Relaxed structures from a DFT study of the aqueous cleavage of the Si-N bond of Si(NH2)2-NH in the ring Si(NH2)2NH(SiH2NH)2 (a cluster model of silicon nitride) by HF2⁻; 3 further explicit waters

They can include metastable forms and fragments. Learned potentials proposed many of the starting structures.

The reactants' complex (2 F, 18 H, 5 N, 3 O and 3 Si atoms, charge -1, singlet), relaxed in B3LYP-D4 in a continuum of water:
31
pbc="F F F"
N 0.145 0.164 1.755
Si 0.439 -0.024 0.08
N -1.195 -0.578 -0.499
N 0.837 1.363 -0.821
Si 1.99 1.597 -2.081
N 2.7 0.057 -2.404
Si 2.818 -1.361 -1.433
N 1.613 -1.224 -0.199
F -2.886 1.366 0.12
F -2.327 -2.509 0.943
O -3.569 -0.395 2.017
O -0.334 -2.607 2.632
O -1.236 3.349 0.122
H -0.751 0.551 2.051
H 0.892 0.568 2.32
H -1.586 -1.416 0.023
H -1.184 -0.807 -1.498
H 0.263 2.183 -0.573
H 2.992 2.618 -1.668
H 1.361 2.107 -3.328
H 3.139 -0.024 -3.324
H 2.612 -2.554 -2.295
H 4.149 -1.529 -0.787
H -1.906 0.198 -0.358
H 1.609 -1.983 0.486
H -3.142 -1.211 1.656
H -3.355 0.302 1.35
H -1.116 -2.669 2.019
H -0.044 -1.681 2.486
H -1.904 2.604 0.16
H -1.026 3.544 1.047

The products' complex (2 F, 18 H, 5 N, 3 O and 3 Si atoms, charge -1, singlet), relaxed in B3LYP-D4 in a continuum of water:
31
pbc="F F F"
N -1.643 1.519 -0.519
Si 0.175 0.615 -0.545
N 0.862 2.165 -0.973
N -0.428 -0.533 -1.701
Si 0.443 -1.881 -2.34
N 0.889 -3.119 -1.215
Si 2.147 -3.11 -0.024
N 1.827 -2.354 1.493
F 1.718 -0.149 -0.57
F -1.394 2.194 2.253
O -3.72 1.106 2.616
O 0.007 0.301 1.088
O 0.633 3.725 1.45
H -1.856 2.069 -1.356
H -1.715 2.138 0.302
H 1.382 -2.917 2.217
H 1.819 2.145 -1.321
H -1.405 -0.483 -1.981
H -0.468 -2.506 -3.336
H 1.685 -1.447 -3.022
H 0.145 -3.796 -1.03
H 2.464 -4.522 0.32
H 3.321 -2.475 -0.665
H 1.414 -1.42 1.474
H 0.316 2.806 -1.547
H -2.819 1.518 2.493
H -3.541 0.175 2.808
H -2.4 0.836 -0.416
H -0.545 0.946 1.599
H -0.128 3.227 1.836
H 0.814 3.228 0.614

An intermediate (2 F, 18 H, 5 N, 3 O and 3 Si atoms, charge -1, singlet), relaxed in B3LYP-D4 in a continuum of water:
31
pbc="F F F"
N 0.491 1.229 -1.507
Si -0.227 1.193 0.079
N 0.377 -0.755 0.114
N -1.896 0.681 0.349
Si -2.441 -0.066 1.817
N -1.076 -0.331 2.848
Si 0.395 0.573 3.027
N 0.655 1.452 1.571
F -0.633 2.867 -0.056
F 0.069 -1.596 -2.537
O 3.269 0.529 -1.379
O 2.614 -1.927 -2.605
O -2.452 -1.111 -1.915
H 0.41 0.392 -2.089
H 0.306 2.06 -2.063
H 0.188 -1.219 -0.794
H -0.035 -1.331 0.852
H -2.543 1.417 0.056
H -3.49 0.811 2.406
H -3.061 -1.401 1.604
H -1.144 -1.164 3.437
H 0.379 1.553 4.148
H 1.449 -0.43 3.345
H 0.855 2.439 1.737
H 1.391 -0.797 0.246
H 3.133 -0.341 -1.817
H 2.355 0.908 -1.368
H 1.616 -1.821 -2.627
H 2.888 -1.967 -3.533
H -2.314 -0.52 -1.141
H -1.53 -1.33 -2.207

An intermediate (2 F, 18 H, 5 N, 3 O and 3 Si atoms, charge -1, singlet), relaxed in B3LYP-D4 in a continuum of water:
31
pbc="F F F"
N -1.02 -0.37 -2.188
Si -0.596 -1.156 -0.731
N -1.505 -0.716 0.815
N 0.664 -2.33 -0.491
Si 2.274 -2.424 0.112
N 3.062 -0.942 -0.3
Si 2.249 0.386 -1.01
N 0.617 0.361 -0.293
F -1.755 -2.391 -1.032
F 0.537 0.178 2.404
O -0.902 2.807 -0.898
O -1.097 2.227 2.792
O -2.634 1.702 0.641
H -0.628 0.5 -2.529
H -1.685 -0.781 -2.834
H -0.84 -0.536 1.599
H -2.065 0.202 0.712
H 0.313 -3.261 -0.722
H 2.358 -2.624 1.586
H 2.917 -3.611 -0.512
H 4 -0.779 0.068
H 2.065 0.306 -2.476
H 2.941 1.648 -0.664
H 0.721 0.375 0.755
H -2.158 -1.45 1.099
H -0.527 3.541 -0.392
H -1.652 2.431 -0.308
H 0.107 1.238 -0.524
H -1.732 2.086 2.035
H -0.451 1.48 2.695
H -3.579 1.902 0.59

An intermediate (2 F, 18 H, 5 N, 3 O and 3 Si atoms, charge -1, singlet), relaxed in B3LYP-D4 in a continuum of water:
31
pbc="F F F"
N 0.444 -0.375 1.891
Si -0.948 0.037 0.908
N -1.071 1.62 0.168
N -2.157 -1.196 0.605
Si -2.721 -2.168 -0.692
N -1.318 -2.799 -1.487
Si 0.266 -2.304 -1.072
N 0.146 -0.554 -0.729
F -1.787 0.611 2.303
F 2.74 0.361 -0.896
O 2.714 1.282 1.54
O 1.056 3.383 0.751
O 2.024 2.678 -1.872
H 1.014 -1.169 1.606
H 0.239 -0.471 2.884
H -1.025 1.704 -0.846
H 2.321 1.78 -1.56
H -2.789 -1.253 1.406
H -3.589 -3.23 -0.118
H -3.544 -1.443 -1.702
H -1.44 -3.306 -2.365
H 0.82 -2.907 0.16
H 1.181 -2.553 -2.208
H -1.854 2.178 0.506
H 1.111 -0.143 -0.679
H 2.845 0.955 0.607
H 1.902 0.774 1.801
H 0.282 2.777 0.591
H 1.734 2.763 1.111
H 1.671 3.082 -1.052
H -0.268 -0.114 -1.559
